Relaxed structures: HfRu on amorphous SiO2

The learned potential PET-MAD made the oxide and the electrode by melting and quenching. DFT then relaxed the atoms toward forces of 0.1 eV/Å.

A periodic stack of oxide and electrode (Hf34O68Ru33Si34), relaxed in r2SCAN:
169
Lattice="10.5 0 0 0 10.5 0 0 0 24.7826" pbc="T T T"
O 8.887 2.879 0.137
Si 6.363 4.992 0.284
Si 3.583 6.078 0.428
O 5.205 9.812 0.409
Si 0.018 7.25 0.55
O 7.726 10.276 0.469
O 2.775 4.675 0.559
O 8.895 7.356 0.608
Si 3.867 0.221 0.742
O 0.397 5.681 0.723
O 5.113 5.84 0.774
O 0.772 3.007 1.094
O 2.714 9.709 1.204
Si 1.357 4.515 1.318
O 7.506 5.17 1.413
Si 9.745 2.573 1.47
O 3.052 7.098 1.537
O 0.713 8.158 1.7
Si 8.066 6.633 1.796
O 9.533 1.005 1.916
O 4.049 1.334 1.905
Si 8.027 0.333 1.972
Si 2.281 8.413 2.039
O 7.091 1.6 2.319
O 6.807 7.499 2.324
O 9.279 3.577 2.651
O 1.518 4.706 2.918
O 9.164 6.592 2.966
O 5.382 3.39 3.092
O 7.721 9.737 3.159
Si 4.242 2.173 3.284
Si 6.823 8.442 3.632
O 2.668 8.634 3.58
Si 6.548 2.335 3.663
O 2.791 2.578 3.875
Si 1.728 3.78 4.232
O 5.326 8.651 4.168
O 5.33 1.378 4.287
Si 9.202 3.649 4.27
O 7.834 2.755 4.58
Si 9.056 6.663 4.566
O 0.242 3.221 4.713
Si 3.783 8.554 4.764
O 8.868 5.09 4.946
O 7.647 7.602 4.856
O 10.284 7.425 5.201
O 2.449 4.707 5.332
O 3.563 7.095 5.492
O 3.553 9.782 5.753
Si 2.532 6.045 6.312
Hf 0.232 7.946 7.098
Hf 7.29 7.828 7.214
Hf 3.523 0.258 7.496
Ru 5.415 2.418 7.64
Hf 3.159 3.747 8.21
Ru 8.871 6.085 8.328
Ru 6.229 10.033 8.291
Hf 0.205 0.672 8.398
Ru 1.725 6.155 8.37
Hf 4.019 7.467 8.6
Ru 8.947 9.221 8.563
Hf 7.825 1.898 8.725
Hf 6.177 4.675 8.822
Ru 10.261 3.328 8.909
Ru 1.724 9.227 8.989
Ru 2.251 1.666 9.603
Ru 6.542 7.272 9.71
Ru 4.304 9.731 9.804
Hf 4.936 1.881 10.125
Ru 4.028 5.396 10.144
Hf 10.276 7.326 10.068
Hf 1.417 4.317 10.638
Hf 8.752 4.563 10.641
Hf 7.283 10.033 10.69
Ru 10.256 9.825 11.011
Ru 2.228 7.565 11.102
Ru 7.326 2.347 11.27
Hf 10.014 1.788 11.366
Hf 2.412 10.487 11.673
Hf 4.743 7.926 11.773
Ru 3.511 3.173 12.041
Hf 5.779 4.665 11.99
Hf 7.824 7.262 12.06
Ru 10.31 5.964 12.301
Ru 5.152 0.04 12.416
Ru 0.547 3.394 13.082
Hf 2.732 5.697 13.126
Hf 0.548 8.295 13.118
Ru 8.346 10.411 13.139
Ru 8.025 4.643 13.53
Hf 6.214 1.97 13.646
Ru 0.777 0.399 13.819
Ru 5.71 6.637 13.864
Ru 3.26 8.939 13.897
Hf 2.794 2.132 14.238
Ru 8.57 7.33 14.432
Hf 6.334 9.132 14.39
Hf 9.188 2.21 14.571
Ru 4.894 4.158 14.67
Hf 10.372 5.243 14.858
Hf 9.511 9.475 15.442
Ru 4.758 0.747 15.464
Ru 2.724 4.727 15.691
Hf 3.79 7.164 15.701
Ru 1.162 7.567 15.691
Ru 6.959 3.069 15.931
Hf 7.136 5.689 15.941
Hf 2.019 10.105 16.042
Ru 0.791 3.014 16.082
Hf 7.253 0.619 16.811
Ru 7.467 8.479 16.892
Ru 10.291 0.834 16.998
Hf 4.498 2.753 16.989
Ru 9.421 6.527 17.076
Hf 9.187 3.644 17.431
Hf 1.211 5.767 17.583
Hf 9.445 8.974 18.446
O 6.619 0.997 18.646
O 8.858 2.353 19.147
Si 6.631 8.581 19.063
Si 0.222 1.611 19.186
O 1.955 1.344 19.313
O 6.075 7.069 19.402
O 4.284 2.609 19.538
Si 7.456 1.822 19.726
O 1.659 5.603 19.697
O 0.367 3.301 19.776
O 6.706 3.209 20.079
O 8.104 8.909 20.222
Si 3.019 1.897 20.34
O 5.802 9.456 20.265
O 4.853 5.058 20.413
O 10.346 0.656 20.513
Si 5.232 3.51 20.579
Si 1.327 4.192 20.667
Si 5.896 6.258 20.759
O 7.538 0.868 21.065
Si 1.449 6.593 21.054
O 2.485 3.207 21.181
O 7.311 5.611 21.222
O 0.332 7.757 21.179
Si 7.074 9.821 21.22
O 2.855 7.284 21.271
O 3.61 0.857 21.418
O 1.059 5.246 21.904
O 5.32 7.169 21.975
Si 10.459 0.541 22.102
O 5.057 3.116 22.143
Si 3.863 7.615 22.486
O 9.594 9.724 22.541
O 1.432 0.129 22.603
Si 8.105 5.754 22.62
O 8.727 7.23 22.608
Si 10.016 8.158 22.565
Si 3.031 0.146 22.748
O 7.543 2.893 22.719
O 10.038 1.972 22.755
O 3.704 9.177 22.83
O 6.833 9.472 22.817
O 9.264 4.637 22.91
Si 6.075 2.68 23.316
Si 9.007 3.082 23.324
O 5.952 1.151 23.691
O 3.419 6.709 23.739
O 6.969 5.683 23.75
O 0.446 7.806 23.854
O 3.356 0.907 24.141
Si 6.463 10.234 24.223
O 5.88 3.507 24.689

A periodic stack of oxide and electrode (Hf34O68Ru33Si34), relaxed in r2SCAN:
169
Lattice="10.5 0 0 0 10.5 0 0 0 26.8743" pbc="T T T"
O 2.137 6.926 0.02
O 6.644 7.042 0.214
O 5.41 4.693 0.386
Si 3.36 7.801 0.607
Si 5.239 3.15 0.832
O 9.362 3.309 1.023
O 6.725 2.569 1.08
Si 0.221 4.202 1.091
Si 5.776 6.073 1.156
O 7.324 9.396 1.237
O 1.576 3.342 1.337
O 4.378 6.847 1.441
O 2.848 8.959 1.599
Si 8.148 2.611 1.848
O 2.471 1.033 2.089
O 8.592 1.086 2.114
O 4.19 3.079 2.075
Si 2.642 2.621 2.318
O 0.037 5.238 2.317
O 6.658 5.696 2.471
Si 8.058 10.108 2.478
Si 2.606 10.06 2.736
O 9.306 9.167 2.845
O 7.855 3.417 3.227
O 1.278 9.665 3.54
Si 7.363 4.889 3.699
O 7.062 10.249 3.743
Si 10.306 5.753 3.826
O 3.805 10.132 3.823
O 2.322 3.027 3.851
O 0.253 7.286 3.924
Si 10.459 8.85 3.92
O 8.723 5.628 4.214
O 4.909 7.013 4.552
O 0.822 4.976 4.824
O 6.228 4.739 4.866
O 0.112 1.375 5.03
Si 2.115 4.048 5.089
O 3.514 4.838 5.329
Si 6.819 10.313 5.342
Si 4.943 5.577 5.378
O 9.968 9.323 5.396
Si 3.944 10.399 5.412
O 5.412 0.595 5.622
Si 9.714 0.318 5.939
Si 5.213 7.926 5.887
O 6.598 8.767 5.856
O 8.116 0.523 6.05
O 2.669 0.71 5.981
Si 1.302 1.546 6.181
O 4.007 8.957 6.177
O 1.71 3.098 6.366
O 5.265 6.505 6.797
O 0.237 0.714 7.241
Ru 5.156 3.274 8.597
Hf 10.11 5.653 8.852
Hf 5.062 5.764 8.902
Hf 0.404 0.239 9.431
Ru 2.6 6.787 9.416
Hf 3.79 0.672 9.456
Hf 2.593 4.093 9.462
Ru 0.106 7.879 9.617
Ru 7.386 4.127 9.782
Hf 7.857 8.079 10.075
Hf 7.675 1.609 10.498
Ru 2.086 9.413 10.717
Ru 5.754 10.348 10.689
Ru 2.036 1.923 10.782
Ru 8.975 5.904 11.047
Hf 4.397 8.12 10.985
Hf 5.095 3.292 11.112
Ru 1.187 5.602 11.136
Ru 9.124 10.011 11.185
Hf 10.238 3.403 11.304
Ru 6.313 6.244 11.265
Ru 3.7 5.631 11.63
Hf 0.014 7.877 12.246
Ru 7.737 3.961 12.311
Hf 0.741 0.552 12.63
Hf 3.888 0.405 12.728
Hf 6.847 9.595 12.817
Ru 8.773 1.641 12.972
Hf 2.56 3.488 12.961
Ru 6.08 1.887 13.174
Ru 5.366 4.669 13.415
Hf 7.767 6.475 13.448
Ru 10.243 5.287 13.59
Ru 5.014 7.648 13.624
Hf 2.38 6.403 13.849
Ru 1.97 9.004 13.814
Ru 9.174 9.435 14.075
Hf 10.437 2.864 14.641
Ru 2.462 1.284 14.887
Hf 7.533 3.759 14.948
Ru 5.106 10.384 15.25
Hf 7.604 0.818 15.294
Hf 4.66 2.596 15.362
Hf 10.273 7.362 15.392
Ru 2.163 4.246 15.463
Hf 4.942 5.724 15.636
Hf 6.909 8.336 15.617
Hf 0.456 10.418 15.742
Hf 3.541 8.51 16.061
Ru 8.186 5.89 16.283
Ru 2 6.54 16.757
Ru 8.85 2.543 17.042
Ru 1.21 2.367 17.116
Ru 8.595 9.868 17.177
Hf 10.4 4.737 17.315
Hf 3.112 0.69 17.528
Ru 6.219 1.698 17.498
Ru 5.943 7.037 17.727
Ru 3.813 3.483 17.764
Hf 6.526 4.318 17.857
Ru 0.91 8.85 17.905
Hf 5.864 9.675 18.079
Hf 8.799 7.51 18.214
Hf 3.714 6.031 18.535
Hf 10.413 0.769 18.589
Ru 3.464 8.705 18.61
O 9.672 5.772 19.167
Hf 5.08 2.167 19.568
Si 0.811 8.425 20.165
O 0.74 1.455 20.678
Si 10.217 5.72 20.685
O 0.378 4.232 20.853
O 0.851 6.858 20.878
O 9.826 8.817 20.963
O 1.865 9.404 21.129
O 9.006 2.445 21.406
Si 0.075 2.789 21.454
Si 1.454 0.317 21.731
O 6.393 2.153 21.736
O 8.946 5.826 21.742
O 8.139 10.448 21.98
Si 7.908 1.506 22.118
O 3.646 6.5 22.341
Si 9.469 9.558 22.329
O 2.653 1.221 22.376
O 6.501 6.83 22.42
O 0.208 0.042 22.763
O 3.124 3.905 22.777
Si 7.747 5.85 22.824
O 0.713 2.814 22.961
O 7.022 4.417 23.038
Si 5.046 6.95 23.12
Si 2.293 2.576 23.234
Si 6.496 2.938 23.257
Si 3.35 5.345 23.502
O 9.119 8.652 23.599
O 7.75 1.979 23.688
O 4.895 8.431 23.731
O 5.206 2.717 24.151
O 4.792 5.726 24.233
O 8.347 6.298 24.273
O 2.196 5.467 24.625
O 4.444 0.245 24.844
O 2.717 2.247 24.759
Si 9.261 7.553 24.758
O 0.291 7.12 24.986
Si 4.245 1.812 25.1
Si 4.964 9.248 25.115
O 6.483 9.286 25.655
Si 1.274 6.125 25.784
O 8.771 8.172 26.175
O 4.071 8.522 26.234
O 4.561 2.202 26.608
O 0.414 4.995 26.569
Si 7.312 8.479 26.784

A periodic stack of oxide and electrode (Hf34O68Ru33Si34), relaxed in r2SCAN:
169
Lattice="10.5 0 0 0 10.5 0 0 0 27.2997" pbc="T T T"
O 5.202 2.057 0.024
O 5.652 9.293 0.188
Si 9.575 8.061 1.014
O 8.082 8.707 0.993
O 3.028 0.947 1.13
Si 6.749 9.566 1.362
O 6.87 0.708 1.514
Si 5.943 2.034 1.462
O 9.892 6.537 1.547
O 6.563 3.508 1.939
O 10.44 8.862 2.092
O 4.258 4.993 2.3
O 2.044 6.485 2.302
O 0.812 0.667 2.358
Si 2.342 1.135 2.576
O 4.707 2.262 2.561
Si 0.479 6.109 2.695
O 6.319 9.053 2.818
Si 5.198 3.804 2.861
O 0.326 4.521 2.973
Si 3.455 6.195 3.065
Si 10.468 10.058 3.14
O 2.082 2.638 3.166
O 4.5 7.39 3.346
O 8.984 0.165 3.447
O 3 0.156 3.689
Si 0.806 3.295 3.93
Si 5.869 8.032 3.972
O 0.17 6.856 4.11
O 10.034 2.382 4.334
O 7.018 6.891 4.317
O 5.328 4.079 4.447
O 3.049 5.721 4.551
O 0.578 9.656 4.582
Si 8.959 1.222 4.684
O 7.478 1.864 4.838
O 4.841 1.266 4.914
Si 3.401 0.55 5.223
O 1.355 3.868 5.344
O 5.733 8.799 5.367
Si 6.15 1.626 5.712
Si 10.4 6.749 5.69
Si 2.323 5.047 5.792
Si 7.482 6.475 5.838
O 9.027 5.852 5.877
O 9.322 0.377 6.043
O 2.374 1.458 6.012
Si 5.273 4.298 6.046
Si 0.125 9.765 6.188
O 3.761 9.787 6.253
O 6.332 5.443 6.391
O 1.262 6.133 6.428
O 10.154 8.174 6.428
O 5.833 2.909 6.679
O 3.697 4.545 6.669
O 6.339 0.412 6.778
O 7.535 7.666 6.886
Si 5.336 9.457 6.857
Ru 1.531 0.362 7.568
Hf 2.859 8.566 8.215
Hf 9.981 1.168 8.814
Hf 7.235 7.96 8.803
Hf 6.469 1.102 8.867
Hf 3.436 4.211 9.081
Hf 9.908 5.031 9.052
Ru 5.094 9.268 9.246
Hf 0.115 8.528 9.3
Ru 1.063 3.181 9.933
Ru 4.338 6.439 9.874
Hf 2.255 0.582 10.041
Ru 8.336 2.675 10.086
Ru 1.45 6.233 10.124
Hf 6.631 4.946 10.182
Ru 5.229 2.599 10.517
Ru 8.735 7.283 10.709
Ru 2.749 8.535 10.826
Hf 8.17 10.034 11.113
Ru 9.559 4.727 11.509
Hf 5.713 7.75 11.588
Ru 0.23 9.726 11.562
Hf 4.874 0.228 11.676
Hf 10.354 2.033 11.907
Hf 3.086 2.971 11.948
Ru 3.2 6.184 12.34
Ru 5.263 4.756 12.42
Hf 0.324 7.152 12.429
Hf 7.393 2.965 12.567
Ru 2.433 0.554 12.817
Ru 1.314 4.573 12.756
Ru 7.678 5.824 12.793
Hf 2.824 8.567 13.513
Ru 5.032 2.041 13.572
Ru 5.648 9.308 13.817
Hf 8.032 8.18 13.864
Hf 10.346 10.242 14.043
Hf 9.624 4.811 14.353
Hf 5.172 6.64 14.376
Hf 1.407 2.421 14.575
Ru 9.254 2.208 14.717
Hf 7.069 0.826 14.934
Ru 6.672 4.21 14.853
Hf 1.989 5.976 15.092
Ru 10.476 7.675 15.076
Hf 4.021 3.77 15.16
Hf 3.932 0.333 15.443
Ru 7.883 6.394 15.882
Ru 3.841 8.158 16.007
Ru 1.445 9.734 16
Ru 8.746 9.916 16.372
Ru 5.702 2.339 16.743
Ru 0.632 3.641 16.692
Hf 6.424 8.471 16.688
Hf 8.163 3.472 16.854
Ru 10.11 5.76 16.934
Ru 2.632 1.903 17.058
Hf 0.027 1.095 17.189
Hf 5.418 5.501 17.199
Ru 1.929 6.971 17.419
Ru 3.06 4.624 17.538
Hf 10.118 8.278 17.725
Ru 4.877 10.408 17.875
Hf 7.279 0.592 18.277
Hf 2.592 9.518 18.348
Ru 4.328 7.437 18.4
Hf 4.305 2.495 18.795
O 7.88 0.303 20.181
Si 0.374 9.646 20.158
O 0.44 0.795 20.452
O 1.975 9.251 20.732
O 7.168 8.341 20.826
O 9.701 9.117 21.195
Si 8.13 9.625 21.225
O 5.441 6.303 21.311
O 2.884 6.853 21.273
O 4.568 8.801 21.469
O 1.232 2.96 21.658
Si 5.895 7.843 21.673
Si 2.989 8.424 21.708
O 3.471 4.358 21.803
Si 0.682 1.455 21.898
Si 3.999 5.883 21.955
Si 2.114 3.919 22.613
O 7.748 9.996 22.775
O 1.667 0.562 22.904
O 9.944 1.309 22.991
O 1.278 5.225 23.118
O 6.309 7.902 23.246
O 2.717 8.456 23.321
O 4.114 6.255 23.54
O 2.53 3.107 23.946
Si 7.139 9.091 23.973
Si 0.473 0.538 24.06
Si 3.364 7.41 24.415
O 10.261 6.783 24.636
O 0.119 9.561 24.6
Si 0.993 5.728 24.653
O 8.289 8.452 24.904
O 6.156 9.93 24.948
O 2.224 6.611 25.236
Si 9.851 8.254 25.221
O 0.773 1.592 25.265
Si 1.699 2.937 25.335
O 0.861 4.339 25.528
O 4.28 8.172 25.495
Si 4.998 9.53 26.012
O 3.881 0.211 26.072
O 2.778 2.675 26.495
O 10.129 8.214 26.809
Si 3.699 1.48 27.069
